Relaxed point defects in Sc3Ag2Zn2 (I4mm)

Each is one defect in a periodic cell, named by the atoms that it adds and removes. Nearby atoms may have rearranged, and its site needn't be the most stable one. Unless it was free, the lattice is the bulk crystal's, which may come from another functional.

One Zn vacancy (Ag18Sc27Zn17), relaxed in r2SCAN:
62
Lattice="10.1976 0 0 -5.0988 -5.0988 11.2441 0 -20.3951 22.4882" pbc="T T T"
Sc 0 0 0.001
Zn 0 -3.412 6.216
Zn 3.416 -3.416 6.258
Zn 6.782 -3.416 6.258
Sc -1.697 -5.099 7.844
Sc 1.697 -5.099 7.844
Sc 5.099 -5.099 7.881
Ag 0 -6.819 9.474
Ag 3.372 -6.826 9.473
Ag 6.826 -6.826 9.473
Sc -1.706 -8.492 11.244
Sc 1.706 -8.492 11.244
Sc 5.099 -8.497 11.239
Sc -1.7 -5.099 11.239
Sc 1.7 -5.099 11.239
Zn 0 -10.198 12.818
Zn 3.405 -10.198 12.915
Zn 6.792 -10.198 12.915
Zn -3.414 -6.784 12.932
Zn 0 -6.792 12.915
Zn 3.414 -6.784 12.932
Sc 1.689 -11.887 14.433
Sc 8.508 -11.887 14.433
Sc -1.689 -8.508 14.433
Sc 1.689 -8.508 14.433
Sc 5.099 -11.901 14.457
Sc 5.099 -8.495 14.457
Ag 0 -13.572 16.108
Ag 3.39 -13.588 16.116
Ag 6.807 -13.588 16.116
Ag -3.375 -10.198 16.108
Ag 0 -10.198 16.121
Ag 3.375 -10.198 16.108
Zn 1.687 -15.296 17.46
Zn 8.511 -15.296 17.46
Zn -1.683 -11.88 17.502
Zn 1.683 -11.88 17.502
Zn 5.099 -11.884 17.46
Sc 3.429 -16.966 19.032
Sc 6.769 -16.966 19.032
Sc -3.429 -13.627 19.032
Sc 3.429 -13.627 19.032
Sc 0 -16.994 19.089
Sc 0 -13.599 19.089
Ag 1.727 -18.668 20.718
Ag 5.099 -18.675 20.718
Ag 8.471 -18.668 20.718
Ag -1.72 -15.296 20.718
Ag 1.72 -15.296 20.718
Ag 5.099 -15.296 20.807
Sc -3.393 -17.002 22.488
Sc 0 -16.996 22.483
Sc 3.393 -17.002 22.488
Zn -1.685 -18.71 24.176
Zn 1.685 -18.71 24.176
Zn 5.099 -18.702 24.159
Sc 3.396 -20.395 25.701
Sc 6.802 -20.395 25.701
Sc 0 -20.395 25.78
Ag -1.709 -22.104 27.36
Ag 1.709 -22.104 27.36
Ag 5.099 -22.119 27.352
